Relaxed surfaces of PdSnHg2 (Cmce)

Miller indices refer to the conventional cell with roughly a = 17.5 Å, b = 6.3 Å, c = 6.3 Å. A slab's termination, or an adsorbate's site, needn't be the most stable one. Unless it was free, the lattice is the bulk crystal's, which may come from another functional.

A (100) slab (16 Hg, 8 Pd and 8 Sn atoms), relaxed in r2SCAN+rVV10:
32
Lattice="6.303 0 0 0 6.3559 0 0 0 29.2757" pbc="T T F"
Hg 2.118 1.046 7.093
Hg 5.27 2.132 7.093
Hg 1.033 4.224 7.093
Hg 4.185 5.31 7.093
Pd 0 0 8.747
Pd 3.151 3.178 8.747
Sn 4.187 1.048 10.215
Sn 1.035 2.13 10.215
Sn 5.268 4.226 10.215
Sn 2.116 5.308 10.215
Pd 0 0 11.624
Pd 3.151 3.178 11.624
Hg 2.043 1.048 13.31
Hg 5.194 2.13 13.31
Hg 1.109 4.226 13.31
Hg 4.26 5.308 13.31
Hg 5.194 1.048 15.966
Hg 2.043 2.13 15.966
Hg 4.26 4.226 15.966
Hg 1.109 5.308 15.966
Pd 3.151 0 17.652
Pd 0 3.178 17.652
Sn 1.035 1.048 19.061
Sn 4.187 2.13 19.061
Sn 2.116 4.226 19.061
Sn 5.268 5.308 19.061
Pd 3.151 0 20.528
Pd 0 3.178 20.528
Hg 5.27 1.046 22.183
Hg 2.118 2.132 22.183
Hg 4.185 4.224 22.183
Hg 1.033 5.31 22.183

A (312) slab (40 Hg, 20 Pd and 20 Sn atoms), relaxed in r2SCAN+rVV10 with the first 22 atoms held:
80
Lattice="11.3234 0 0 -4.2473 12.2162 0 0 0 25.8278" pbc="T T F"
Hg 6.529 7.822 10.821
Pd 6.03 3.121 10.974
Pd -0.422 5.205 11.02
Pd 8.691 6.485 12.252
Pd 2.239 8.569 12.298
Sn 8.047 2.002 12.492
Hg 1.74 3.868 12.45
Hg -1.315 12.142 12.575
Hg 5.037 9.221 12.802
Hg 0.286 0.923 12.901
Hg 6.229 5.278 12.926
Sn -0.043 7.157 12.936
Sn 2.31 11.261 12.892
Hg -2.769 9.197 13.026
Sn 9.791 4.2 13.336
Hg 3.582 6.277 13.253
Hg 4.775 2.334 13.377
Pd 0.029 9.849 13.53
Pd 4.9 11.933 13.576
Pd 6.937 0.997 14.808
Pd 0.485 3.081 14.854
Hg 7.062 10.596 15.006
Sn -1.995 6.753 6.901
Sn 4.856 0.408 7.354
Hg 2.764 7.913 7.503
Hg 5.545 7.926 7.455
Sn -0.832 9.818 7.479
Hg 6.433 10.996 7.489
Hg 10.047 2.121 7.608
Hg 3.738 11.994 7.699
Hg 2.915 3.853 7.991
Hg 0.04 4.765 8.072
Pd 8.076 8.867 8.082
Hg 1.528 0.937 8.158
Sn 6.375 3.384 8.203
Pd 7.289 6.059 8.547
Pd 0.312 7.536 8.562
Pd 1.669 10.339 8.572
Pd -0.758 11.742 9.602
Pd 8.196 1.79 9.717
Hg 4.775 5.484 9.948
Sn -1.925 7.452 9.925
Hg 3.879 9.41 10.047
Sn 8.446 4.43 10.243
Sn 5.932 0.418 10.307
Hg -3.23 10.668 10.342
Hg -0.047 2.429 10.354
Hg 2.106 6.299 10.383
Hg 3.321 2.267 10.607
Sn 0.247 9.467 10.672
Hg 5.495 11.878 10.72
Hg 8.096 6.54 15.108
Hg 3.194 3.935 15.221
Sn 2.02 8.952 15.156
Hg 0.162 12.119 15.445
Hg 6.562 3.773 15.473
Sn 0.583 5.784 15.521
Hg 5.497 7.75 15.486
Sn 9.392 1.771 15.585
Hg -1.612 9.008 15.781
Hg 1.74 0.718 15.88
Sn 4.193 10.967 15.903
Pd 9.642 4.412 16.111
Pd 3.025 6.676 16.225
Pd 10.549 0.143 17.281
Pd 0.599 8.079 17.256
Pd 1.955 10.882 17.266
Sn 0.14 2.817 17.625
Hg 4.987 5.265 17.669
Pd 5.515 9.551 17.746
Hg 6.475 1.437 17.756
Hg 3.6 2.349 17.837
Hg -1.471 6.424 18.129
Hg 7.791 4.081 18.219
Hg 7.158 7.422 18.339
Sn 3.1 8.6 18.349
Hg -0.496 10.505 18.325
Hg -3.277 10.492 18.373
Sn 1.659 5.793 18.474
Sn 4.263 11.666 18.927
